Relaxed structures: P63/mcm Ti5Si3(10-10) on P21212 Pd7Se4(010)

3 cells of Ti5Si3(10-10) on 3 of Pd7Se4(010), with [1-213] along [101]; the film is strained by +1.6% and −3.7% in the plane and +0.5% along its normal. The learned potential PET-MAD placed the film on the substrate, for up to three pairs of terminations. DFT then relaxed up to 6 Å on each side of the interface, with the rest of the substrate held and the rest of the film rigid, and the same atoms of each slab alone.

The interface (63 Pd, 36 Se, 36 Si and 60 Ti atoms), relaxed in r2SCAN+rVV10:
195
Lattice="5.3149 6.9878 0 -10.6299 6.9878 0 0 0 40.32" pbc="T T F"
Se 1.073 2.273 6.77
Se -4.242 9.261 6.77
Se 1.073 9.261 6.77
Pd -2.637 4.08 7.118
Pd 2.677 4.08 7.118
Pd -2.638 11.068 7.118
Se -6.287 5.826 7.375
Se -0.972 5.826 7.375
Se 4.343 5.826 7.375
Pd -7.973 7.596 7.51
Pd -2.658 7.596 7.51
Pd 2.657 7.596 7.51
Pd -0.751 2.535 8.332
Pd -6.066 9.523 8.332
Pd -0.751 9.523 8.332
Pd -4.581 4.812 8.828
Pd 0.734 4.812 8.828
Pd -4.581 11.8 8.828
Se -2.622 3.479 9.637
Se -7.937 10.467 9.637
Se -2.622 10.467 9.637
Se -8.909 6.947 9.689
Se -3.594 6.947 9.689
Se 1.721 6.947 9.689
Pd -6.268 6.966 9.699
Pd -0.953 6.966 9.699
Pd 4.362 6.966 9.699
Pd 0.82 2.156 10.543
Pd -4.495 9.143 10.543
Pd 0.82 9.143 10.543
Pd -6.178 4.384 11.032
Pd -0.863 4.384 11.032
Pd -6.178 11.372 11.032
Se -0.977 1.223 11.935
Se -6.292 8.21 11.935
Se -0.977 8.21 11.935
Pd -7.938 6.382 11.996
Pd -2.623 6.382 11.996
Pd 2.692 6.382 11.996
Pd -2.692 2.888 12.489
Pd -8.007 9.876 12.489
Pd -2.692 9.876 12.489
Se -4.337 4.716 12.55
Se 0.977 4.716 12.55
Se -4.337 11.704 12.55
Pd -9.768 7.872 13.452
Pd -4.453 7.872 13.452
Pd 0.861 7.872 13.452
Pd -6.107 5.668 13.964
Pd -0.792 5.668 13.964
Pd -6.107 12.655 13.964
Pd -4.376 3.494 14.817
Se -1.75 3.494 14.817
Pd 0.939 3.494 14.817
Se -7.975 6.988 14.817
Se -2.66 6.988 14.817
Se 2.655 6.988 14.817
Se -7.065 10.482 14.817
Pd -4.376 10.482 14.817
Se -1.75 10.482 14.817
Pd -0.792 1.32 15.67
Pd -6.107 8.308 15.67
Pd -0.792 8.308 15.67
Pd -4.547 13.034 16.105
Pd 0.841 6.063 16.15
Pd -4.423 6.154 16.23
Se 1.001 2.24 17.007
Pd 2.631 4.052 17.131
Pd -2.766 4.198 17.122
Se -4.295 9.342 17.068
Se 0.914 9.367 17.166
Pd -8.023 7.488 17.415
Pd 2.659 7.593 17.531
Pd -1.723 10.378 17.523
Se -1.035 5.806 17.646
Se -6.302 5.716 17.67
Se 4.308 5.723 17.698
Pd -2.569 7.722 17.655
Pd -0.967 2.597 18.369
Pd -4.135 11.431 18.382
Pd -6.268 9.201 18.584
Pd 0.707 4.77 19.049
Pd -0.429 8.757 19.369
Pd -5.192 4.451 19.505
Pd -7.499 6.272 19.753
Se 1.581 7.143 19.79
Se -8.108 10.195 19.903
Pd 4.004 7.668 20.329
Pd -2.744 8.082 20.413
Se -3.254 5.562 20.503
Se -4.735 9.743 20.534
Se -4.508 12.964 20.515
Se -0.835 3.421 20.665
Pd -3.626 2.564 21.003
Pd -0.596 6.355 21.023
Pd -9.299 8.348 21.047
Pd -2.12 10.73 20.961
Pd 3.546 5.111 21.1
Pd -5.329 7.223 21.07
Ti 1.108 4.089 22.25
Ti -0.711 8.774 22.237
Ti -6.895 9.332 22.233
Ti -5.148 4.693 22.257
Ti -7.739 6.403 22.348
Ti 1.963 7.019 22.336
Ti -1.158 2.039 22.721
Ti -2.061 4.402 22.69
Ti -4.662 11.374 22.662
Ti -2.9 6.732 22.753
Ti 5.069 6.718 22.791
Ti -3.769 9.038 22.781
Si -3.736 2.555 23.322
Si -0.306 6.199 23.322
Si -2.102 10.915 23.314
Si 3.402 4.827 23.372
Si -5.486 7.213 23.376
Si -9.193 8.587 23.359
Si -0.192 3.683 24.52
Si -3.862 5.101 24.537
Si -5.635 9.768 24.526
Si -9.054 5.988 24.567
Si 3.243 7.432 24.569
Si -1.95 8.334 24.551
Ti 2.405 3.219 24.991
Ti 1.533 5.548 24.98
Ti -6.452 5.552 24.985
Ti -7.343 7.881 24.991
Ti 0.629 7.878 24.966
Ti -0.258 10.213 24.975
Ti -2.435 2.969 25.544
Ti -1.613 5.816 25.546
Ti -3.381 10.462 25.55
Ti 0.16 1.151 25.577
Ti -4.192 7.627 25.57
Ti -5.973 12.286 25.58
Ti 0.181 3.756 27.1
Si 2.72 4.646 27.132
Ti -4.226 5.013 27.105
Ti -8.667 6.084 27.115
Si 0.321 6.454 27.121
Si -6.134 6.979 27.128
Ti 2.854 7.346 27.112
Ti -1.583 8.416 27.107
Si -8.535 8.784 27.133
Si 0.952 9.305 27.12
Ti -5.998 9.674 27.102
Si -1.45 11.109 27.126
Ti 0.199 1.162 28.74
Ti -2.47 2.95 28.742
Ti -1.573 5.821 28.74
Ti -4.242 7.609 28.742
Ti -3.345 10.479 28.74
Ti -6.013 12.268 28.742
Ti 2.407 3.221 29.263
Ti -6.452 5.55 29.263
Ti 1.522 5.55 29.264
Ti -7.336 7.88 29.264
Ti 0.635 7.88 29.263
Ti -0.25 10.209 29.264
Si -0.19 3.687 29.665
Si -3.856 5.085 29.664
Si -9.048 6.016 29.665
Si 3.231 7.414 29.664
Si -1.961 8.346 29.665
Si -5.627 9.743 29.664
Si -3.748 2.522 31.035
Si 3.339 4.852 31.035
Si -0.294 6.243 31.036
Si -5.519 7.181 31.035
Si -9.152 8.572 31.036
Si -2.066 10.902 31.036
Ti -1.136 2.056 31.39
Ti -2.907 6.714 31.39
Ti -4.679 11.373 31.39
Ti -2.023 4.385 31.497
Ti 5.064 6.714 31.497
Ti -3.794 9.043 31.497
Ti 1.073 4.076 32
Ti -5.114 4.69 32
Ti -7.785 6.405 32
Ti 1.972 7.019 32
Ti -0.698 8.734 32
Ti -6.886 9.349 32
Ti -3.368 2.692 33.474
Ti 3.719 5.021 33.474
Ti -0.676 6.073 33.475
Ti -5.14 7.351 33.474
Ti -9.534 8.402 33.475
Ti -2.447 10.731 33.475
Si -0.784 3.32 33.625
Si -3.259 5.449 33.626
Si 3.828 7.779 33.626
Si -2.556 7.979 33.625
Si -5.03 10.108 33.626
Si -4.327 12.637 33.625

The strained slab of P63/mcm Ti5Si3(10-10) alone (36 Si and 60 Ti atoms), relaxed in r2SCAN+rVV10:
96
Lattice="5.3149 6.9878 0 -10.6299 6.9878 0 0 0 25.6" pbc="T T F"
Ti 1.018 4.039 7.206
Ti -5.037 4.728 7.207
Ti -7.84 6.368 7.207
Ti 2.049 7.057 7.207
Ti -0.753 8.697 7.207
Ti -6.809 9.386 7.207
Ti -1.124 2.054 7.623
Ti -2.01 4.384 7.614
Ti -2.895 6.712 7.623
Ti 5.077 6.713 7.615
Ti -3.781 9.042 7.614
Ti -4.667 11.371 7.623
Si -3.741 2.539 7.849
Si 3.345 4.869 7.847
Si -0.278 6.227 7.847
Si -5.513 7.198 7.848
Si -9.136 8.556 7.846
Si -2.049 10.885 7.846
Si -0.205 3.665 9.407
Si -3.815 5.102 9.407
Si -9.063 5.994 9.407
Si 3.272 7.431 9.408
Si -1.976 8.323 9.407
Si -5.586 9.76 9.408
Ti 2.419 3.218 9.695
Ti -6.439 5.548 9.695
Ti 1.534 5.548 9.709
Ti -7.325 7.877 9.709
Ti 0.648 7.877 9.695
Ti -0.238 10.206 9.709
Ti 0.226 1.169 10.284
Ti -2.474 2.939 10.285
Ti -1.545 5.827 10.284
Ti -4.246 7.598 10.285
Ti -3.317 10.486 10.284
Ti -6.018 12.256 10.284
Ti 0.207 3.76 11.899
Si 2.727 4.636 11.882
Ti -4.227 5.006 11.899
Ti -8.651 6.089 11.899
Si 0.34 6.459 11.882
Si -6.131 6.965 11.882
Ti 2.859 7.335 11.899
Ti -1.565 8.418 11.899
Si -8.518 8.789 11.882
Si 0.955 9.295 11.882
Ti -5.999 9.665 11.899
Si -1.432 11.118 11.882
Ti 0.21 1.16 13.504
Ti -2.459 2.948 13.506
Ti -1.562 5.818 13.504
Ti -4.231 7.606 13.506
Ti -3.333 10.477 13.504
Ti -6.002 12.265 13.506
Ti 2.418 3.219 14.027
Ti -6.44 5.548 14.027
Ti 1.533 5.548 14.028
Ti -7.325 7.877 14.028
Ti 0.646 7.877 14.027
Ti -0.239 10.206 14.028
Si -0.178 3.685 14.429
Si -3.845 5.082 14.428
Si -9.037 6.014 14.429
Si 3.242 7.412 14.428
Si -1.95 8.343 14.429
Si -5.616 9.741 14.428
Si -3.737 2.52 15.799
Si 3.35 4.849 15.799
Si -0.283 6.24 15.8
Si -5.508 7.178 15.799
Si -9.141 8.57 15.8
Si -2.055 10.899 15.8
Ti -1.124 2.053 16.154
Ti -2.896 6.712 16.154
Ti -4.668 11.37 16.154
Ti -2.012 4.382 16.261
Ti 5.075 6.711 16.261
Ti -3.783 9.04 16.261
Ti 1.085 4.073 16.764
Ti -5.103 4.688 16.764
Ti -7.774 6.402 16.764
Ti 1.984 7.017 16.764
Ti -0.687 8.732 16.764
Ti -6.875 9.346 16.764
Ti -3.357 2.689 18.238
Ti 3.73 5.019 18.238
Ti -0.665 6.07 18.239
Ti -5.128 7.348 18.238
Ti -9.523 8.399 18.239
Ti -2.436 10.729 18.239
Si -0.773 3.317 18.389
Si -3.248 5.447 18.39
Si 3.839 7.776 18.39
Si -2.544 7.976 18.389
Si -5.019 10.105 18.39
Si -4.316 12.634 18.389

The interface (63 Pd, 36 Se, 36 Si and 60 Ti atoms), relaxed in r2SCAN+rVV10:
195
Lattice="5.3149 6.9878 0 -10.6299 6.9878 0 0 0 40.32" pbc="T T F"
Pd 0.593 1.115 6.595
Pd -4.722 8.103 6.595
Pd 0.593 8.103 6.595
Pd -6.101 5.773 7.046
Pd -0.786 5.773 7.046
Pd -6.101 12.761 7.046
Se -8.072 7.109 7.417
Se -2.757 7.109 7.417
Se 2.558 7.109 7.417
Se -1.863 3.689 7.671
Se -7.177 10.677 7.671
Se -1.863 10.677 7.671
Pd -4.556 3.623 7.867
Pd 0.759 3.623 7.867
Pd -4.556 10.611 7.867
Pd -1.075 1.47 8.62
Pd -6.389 8.457 8.62
Pd -1.074 8.457 8.62
Pd -4.382 6.243 9.022
Pd 0.932 6.243 9.022
Pd -4.382 13.231 9.022
Se 0.94 2.231 9.963
Pd -2.655 4.105 10.011
Pd 2.66 4.105 10.011
Se -4.375 9.219 9.963
Se 0.94 9.219 9.963
Pd -2.655 11.093 10.011
Se -6.245 5.811 10.557
Se -0.93 5.811 10.557
Se 4.385 5.811 10.557
Pd -7.963 7.606 10.617
Pd -2.649 7.606 10.617
Pd 2.666 7.606 10.617
Pd -0.851 2.591 11.505
Pd -6.166 9.578 11.505
Pd -0.851 9.578 11.505
Pd -4.523 4.814 11.986
Pd 0.792 4.814 11.986
Pd -4.523 11.802 11.986
Se -2.655 3.494 12.839
Se -8.88 6.988 12.839
Pd -6.254 6.988 12.839
Se -3.565 6.988 12.839
Pd -0.939 6.988 12.839
Se 1.75 6.988 12.839
Pd 4.376 6.988 12.839
Se -7.969 10.482 12.839
Se -2.655 10.482 12.839
Pd 0.792 2.174 13.692
Pd -4.523 9.162 13.692
Pd 0.792 9.162 13.692
Pd -6.176 4.378 14.204
Pd -0.861 4.378 14.204
Pd -6.176 11.366 14.204
Se -0.977 1.223 15.106
Se -6.292 8.21 15.106
Se -0.977 8.21 15.106
Pd -7.938 6.382 15.167
Pd -2.623 6.382 15.167
Pd 2.692 6.382 15.167
Pd -2.692 2.888 15.66
Se -4.337 4.716 15.721
Se 0.977 4.716 15.721
Pd -8.007 9.876 15.66
Pd -2.692 9.876 15.66
Se -4.337 11.704 15.721
Pd -9.814 7.837 16.647
Pd -4.395 7.841 16.621
Pd 0.836 7.88 16.634
Pd -0.892 5.588 17.088
Pd -5.97 5.677 17.214
Pd -6.146 12.62 17.164
Se -7.902 6.981 17.814
Se -1.71 3.331 17.949
Pd 0.813 3.343 17.916
Se 2.655 7.063 17.942
Se -1.628 10.454 17.888
Pd -4.411 3.419 17.989
Se -7.282 10.42 18.008
Pd -4.244 10.598 17.959
Se -2.699 6.908 18.122
Pd -6.086 8.32 18.711
Pd -0.866 8.254 18.975
Pd 0.832 6.026 19.093
Pd -4.29 13.103 19.253
Pd -1.034 1.289 19.399
Pd -4.407 6.096 19.681
Se -4.338 9.431 20.106
Pd -2.67 3.831 20.292
Pd 2.127 4.045 20.48
Se 4.292 5.724 20.453
Pd -2.176 10.687 20.49
Se 0.634 9.238 20.622
Se 1.184 1.641 20.671
Se -0.643 5.279 20.786
Se -6.669 6.053 20.787
Pd -2.597 7.841 21.147
Pd 2.203 7.05 21.177
Pd -6.659 9.184 21.271
Ti -0.556 0.616 22.437
Ti -2.388 5.301 22.536
Ti -4.942 6.989 22.485
Ti -4.097 9.912 22.533
Ti -3.164 2.427 22.559
Ti -6.782 11.629 22.598
Ti -0.129 7.292 22.737
Ti -8.102 7.31 22.798
Ti -0.983 9.637 22.78
Ti 1.673 2.649 22.941
Ti 0.817 4.978 22.88
Ti -7.228 4.955 22.956
Si -0.878 3.134 23.442
Si -4.643 4.491 23.428
Si -4.465 12.47 23.389
Si 2.464 6.851 23.506
Si -2.669 7.796 23.494
Si -6.366 9.086 23.552
Si 0.723 1.028 24.718
Si -1.032 5.71 24.713
Si -6.276 6.621 24.717
Si 0.822 8.885 24.703
Si -2.779 10.3 24.74
Si 2.59 4.26 24.777
Ti -2.767 3.814 25.146
Ti -3.658 6.126 25.141
Ti 4.334 6.142 25.142
Ti -5.406 10.804 25.147
Ti -1.869 1.494 25.153
Ti -4.519 8.456 25.167
Ti 0.352 3.549 25.748
Ti -5.879 4.075 25.737
Ti -8.504 5.861 25.719
Ti 1.195 6.404 25.731
Ti -1.4 8.195 25.731
Ti -7.68 8.734 25.746
Ti 0.34 0.939 27.283
Si -1.571 2.905 27.302
Ti 2.99 4.343 27.296
Si -3.961 4.711 27.3
Ti -1.422 5.603 27.278
Ti -5.875 6.668 27.277
Si 3.122 7.041 27.295
Si -3.329 7.549 27.301
Ti 1.206 9.001 27.275
Si -5.735 9.37 27.299
Ti -3.193 10.253 27.28
Si -5.104 12.22 27.298
Ti 0.331 3.535 28.914
Ti -5.858 4.076 28.912
Ti -8.527 5.864 28.914
Ti 1.228 6.405 28.912
Ti -1.44 8.194 28.914
Ti -7.63 8.735 28.912
Ti -1.879 1.476 29.435
Ti -2.763 3.806 29.436
Ti -3.65 6.135 29.435
Ti 4.323 6.135 29.436
Ti -4.535 8.464 29.436
Ti -5.422 10.794 29.435
Si 0.717 1.011 29.837
Si 2.612 4.272 29.838
Si -1.054 5.67 29.837
Si -6.246 6.601 29.838
Si 0.84 8.93 29.838
Si -2.826 10.328 29.837
Si -0.946 3.107 31.207
Si -4.579 4.498 31.208
Si 2.507 6.828 31.208
Si -2.718 7.766 31.207
Si -6.351 9.157 31.208
Si -4.49 12.424 31.207
Ti 1.666 2.64 31.563
Ti -7.193 4.969 31.563
Ti -0.106 7.299 31.563
Ti 0.779 4.969 31.67
Ti -8.08 7.298 31.67
Ti -0.993 9.628 31.67
Ti -0.541 0.616 32.173
Ti -3.212 2.331 32.173
Ti -2.313 5.275 32.173
Ti -4.983 6.99 32.173
Ti -4.085 9.933 32.173
Ti -6.755 11.648 32.173
Ti -0.567 3.277 33.647
Ti -4.961 4.328 33.647
Ti 2.125 6.657 33.647
Ti -2.338 7.935 33.647
Ti -6.733 8.987 33.647
Ti -4.11 12.594 33.647
Si 2.017 3.904 33.797
Si -0.458 6.034 33.798
Si -6.841 6.234 33.797
Si -9.316 8.363 33.798
Si 0.246 8.563 33.797
Si -2.229 10.693 33.798

The interface (63 Pd, 36 Se, 36 Si and 60 Ti atoms), relaxed in r2SCAN+rVV10:
195
Lattice="5.3149 6.9878 0 -10.6299 6.9878 0 0 0 40.32" pbc="T T F"
Se 1.073 2.273 6.78
Se -4.242 9.261 6.78
Se 1.073 9.261 6.78
Pd -2.637 4.08 7.128
Pd 2.677 4.08 7.128
Pd -2.638 11.068 7.128
Se -6.287 5.826 7.385
Se -0.972 5.826 7.385
Se 4.343 5.826 7.385
Pd -7.973 7.596 7.52
Pd -2.658 7.596 7.52
Pd 2.657 7.596 7.52
Pd -0.751 2.535 8.342
Pd -6.066 9.523 8.342
Pd -0.751 9.523 8.342
Pd -4.581 4.812 8.839
Pd 0.734 4.812 8.839
Pd -4.581 11.8 8.839
Se -2.622 3.479 9.647
Se -7.937 10.467 9.647
Se -2.622 10.467 9.647
Se -8.909 6.947 9.699
Se -3.594 6.947 9.699
Se 1.721 6.947 9.699
Pd -6.268 6.966 9.71
Pd -0.953 6.966 9.71
Pd 4.362 6.966 9.71
Pd 0.82 2.156 10.553
Pd -4.495 9.143 10.553
Pd 0.82 9.143 10.553
Pd -6.178 4.384 11.043
Pd -0.863 4.384 11.043
Pd -6.178 11.372 11.043
Se -0.977 1.223 11.945
Se -6.292 8.21 11.945
Se -0.977 8.21 11.945
Pd -7.938 6.382 12.006
Pd -2.623 6.382 12.006
Pd 2.692 6.382 12.006
Pd -2.692 2.888 12.5
Pd -8.007 9.876 12.5
Pd -2.692 9.876 12.5
Se -4.337 4.716 12.56
Se 0.977 4.716 12.56
Se -4.337 11.704 12.56
Pd -9.768 7.872 13.462
Pd -4.453 7.872 13.462
Pd 0.861 7.872 13.462
Pd -6.107 5.668 13.974
Pd -0.792 5.668 13.974
Pd -6.107 12.655 13.974
Pd -4.376 3.494 14.827
Se -1.75 3.494 14.827
Pd 0.939 3.494 14.827
Se -7.975 6.988 14.827
Se -2.66 6.988 14.827
Se 2.655 6.988 14.827
Se -7.065 10.482 14.827
Pd -4.376 10.482 14.827
Se -1.75 10.482 14.827
Pd -0.792 1.32 15.681
Pd -6.107 8.308 15.681
Pd -0.792 8.308 15.681
Pd -4.479 6.133 16.154
Pd -4.44 13.038 16.169
Pd 0.897 6.134 16.251
Se 1.078 9.189 16.98
Se 0.949 2.37 17.083
Pd -2.732 4.175 17.061
Pd 2.652 4.189 17.148
Se -4.353 9.161 17.128
Pd -2.582 10.85 17.091
Se -6.397 5.716 17.546
Pd -8.01 7.587 17.61
Pd -2.605 7.519 17.74
Pd 2.854 7.649 17.735
Se -0.967 5.736 17.765
Se -6.177 12.766 17.797
Pd -6.337 9.547 18.52
Pd -0.87 2.912 18.639
Pd -0.659 9.38 18.625
Pd -4.654 4.818 18.979
Pd -3.846 12.209 18.96
Pd 0.35 5.04 19.788
Se -2.898 3.281 19.949
Se 2.713 3.926 19.853
Se -9.178 7.505 19.981
Se -2.312 10.343 20.04
Se -4.749 7.168 20.051
Se 1.339 7.285 20.076
Pd -1.24 0.985 20.539
Pd -2.428 5.683 20.526
Pd -4.73 9.858 20.564
Pd -5.931 12.324 20.67
Pd -0.821 7.887 21.236
Pd 1.042 2.869 21.339
Pd -7.102 8.193 21.309
Pd -5.461 3.65 21.44
Pd -7.677 5.476 21.533
Ti -5.151 6.148 22.346
Ti 1.774 8.395 22.339
Si -3.227 4.162 22.367
Ti -0.524 5.065 22.365
Si 3.643 6.478 22.448
Ti -9.713 7.251 22.426
Ti -7.144 10.729 22.45
Si -4.514 11.534 22.434
Si -0.947 2.287 22.473
Si -2.619 7.003 22.478
Ti -2.57 9.684 22.472
Si -5.119 8.827 22.554
Ti -5.173 3.498 24.044
Ti 0.981 2.916 24.071
Ti -7.913 5.242 24.107
Ti 1.888 5.825 24.106
Ti -0.727 7.574 24.053
Ti -7.001 8.116 24.075
Ti -2.108 3.226 24.483
Ti -2.964 5.55 24.537
Ti -3.871 7.874 24.536
Ti -1.221 0.881 24.585
Ti -4.777 10.214 24.613
Ti -5.673 12.524 24.568
Si -5.58 5.987 24.928
Si 1.508 8.34 24.942
Si -0.381 5.066 24.954
Si -9.267 7.401 24.968
Si -2.142 9.727 24.972
Si -7.381 10.644 24.981
Si -3.916 3.931 26.349
Si -0.291 2.516 26.363
Si 3.154 6.254 26.375
Si -2.044 7.174 26.356
Si -5.706 8.576 26.367
Si -3.831 11.826 26.382
Ti -6.525 4.379 26.746
Ti 1.439 4.377 26.749
Ti -7.417 6.702 26.735
Ti 0.554 6.711 26.739
Ti -0.317 9.043 26.744
Ti -8.313 9.025 26.758
Ti -2.558 1.776 27.285
Ti -1.656 4.661 27.286
Ti -4.321 6.428 27.277
Ti -10.524 6.98 27.298
Ti -3.427 9.314 27.287
Ti -6.099 11.089 27.301
Ti 0.106 2.584 28.897
Si 2.633 3.482 28.894
Ti -4.312 3.839 28.896
Si 0.245 5.274 28.894
Si -6.225 5.811 28.894
Ti 2.775 6.168 28.896
Ti -1.666 7.242 28.897
Si -8.613 7.604 28.894
Si 0.861 8.14 28.894
Ti -6.083 8.497 28.896
Si -1.527 9.933 28.894
Ti -3.438 11.901 28.897
Ti -2.559 1.785 30.471
Ti -1.649 4.639 30.47
Ti -4.33 6.443 30.471
Ti -10.508 6.968 30.47
Ti -3.421 9.297 30.47
Ti -6.102 11.102 30.471
Ti -6.532 4.376 31.049
Ti 0.555 6.705 31.049
Ti -8.304 9.035 31.049
Ti 1.439 4.376 31.075
Ti -7.419 6.705 31.075
Ti -0.333 9.034 31.075
Si -0.289 2.479 31.389
Si -3.919 3.946 31.387
Si 3.168 6.275 31.387
Si -2.061 7.138 31.389
Si -5.691 8.604 31.387
Si -3.833 11.796 31.389
Si -0.397 5.101 32.883
Si -5.581 5.982 32.88
Si -9.255 7.43 32.883
Si 1.505 8.312 32.88
Si -2.168 9.76 32.883
Si -7.353 10.641 32.88
Ti -2.105 3.214 33.149
Ti -3.876 7.872 33.149
Ti -5.648 12.531 33.149
Ti -1.218 0.882 33.189
Ti -2.99 5.54 33.189
Ti -4.761 10.199 33.189
Ti 0.935 2.938 33.587
Ti -5.141 3.489 33.589
Ti -7.924 5.267 33.587
Ti 1.946 5.818 33.589
Ti -0.837 7.596 33.587
Ti -6.912 8.148 33.589

The strained slab of P63/mcm Ti5Si3(10-10) alone (36 Si and 60 Ti atoms), relaxed in r2SCAN+rVV10:
96
Lattice="5.3149 6.9878 0 -10.6299 6.9878 0 0 0 25.6" pbc="T T F"
Si -0.843 2.151 7.194
Si -3.308 4.254 7.194
Si 3.778 6.584 7.194
Si -2.613 6.809 7.194
Si -5.078 8.913 7.194
Si -4.384 11.467 7.194
Ti -0.73 4.893 7.331
Ti -5.192 6.17 7.331
Ti -9.59 7.221 7.33
Ti 1.893 8.499 7.331
Ti -2.5 9.551 7.331
Ti -6.962 10.829 7.331
Ti 1.018 2.896 8.821
Ti -5.167 3.508 8.821
Ti -7.839 5.226 8.821
Ti 1.919 5.838 8.821
Ti -0.753 7.555 8.821
Ti -6.938 8.166 8.82
Ti -2.075 3.202 9.324
Ti -3.846 7.861 9.324
Ti -5.618 12.519 9.323
Ti -1.188 0.873 9.409
Ti -2.96 5.532 9.409
Ti -4.731 10.191 9.409
Si -0.345 5.059 9.781
Si -5.575 6.003 9.782
Si -9.203 7.389 9.781
Si 1.512 8.332 9.782
Si -2.117 9.718 9.782
Si -7.347 10.662 9.781
Si -0.248 2.507 11.154
Si -3.902 3.899 11.153
Si 3.185 6.228 11.153
Si -2.02 7.166 11.154
Si -5.673 8.557 11.153
Si -3.792 11.824 11.154
Ti -6.504 4.367 11.544
Ti 1.469 4.367 11.548
Ti -7.39 6.697 11.548
Ti 0.582 6.696 11.544
Ti -8.276 9.026 11.544
Ti -0.303 9.026 11.549
Ti -2.514 1.761 12.094
Ti -1.635 4.645 12.094
Ti -4.286 6.419 12.094
Ti -10.493 6.974 12.094
Ti -3.407 9.303 12.094
Ti -6.058 11.078 12.094
Ti 0.135 2.575 13.696
Ti -4.283 3.829 13.695
Si 0.274 5.265 13.694
Si -6.197 5.801 13.694
Ti 2.803 6.158 13.695
Ti -1.637 7.233 13.696
Si -8.585 7.594 13.694
Si 0.89 8.131 13.694
Ti -6.055 8.488 13.695
Si -1.498 9.924 13.694
Si -7.968 10.46 13.694
Ti -3.409 11.892 13.696
Ti -2.53 1.775 15.27
Ti -1.621 4.629 15.269
Ti -4.301 6.434 15.27
Ti -10.479 6.959 15.269
Ti -3.392 9.288 15.269
Ti -6.073 11.092 15.27
Ti -6.503 4.367 15.848
Ti 0.583 6.696 15.848
Ti -8.275 9.025 15.848
Ti 1.468 4.366 15.874
Ti -7.391 6.696 15.874
Ti -0.304 9.025 15.874
Si -0.26 2.47 16.188
Si -3.89 3.936 16.187
Si 3.196 6.266 16.187
Si -2.032 7.128 16.188
Si -5.662 8.595 16.187
Si -3.804 11.787 16.188
Si -0.368 5.092 17.682
Si -5.552 5.973 17.679
Si -9.226 7.421 17.682
Si 1.534 8.302 17.679
Si -2.139 9.75 17.682
Si -7.324 10.632 17.679
Ti -2.076 3.204 17.948
Ti -3.848 7.863 17.948
Ti -5.619 12.521 17.948
Ti -1.189 0.872 17.988
Ti -2.961 5.531 17.988
Ti -4.732 10.19 17.988
Ti 0.963 2.928 18.386
Ti -5.112 3.48 18.389
Ti -7.895 5.258 18.386
Ti 1.975 5.809 18.389
Ti -0.808 7.587 18.386
Ti -6.883 8.138 18.389
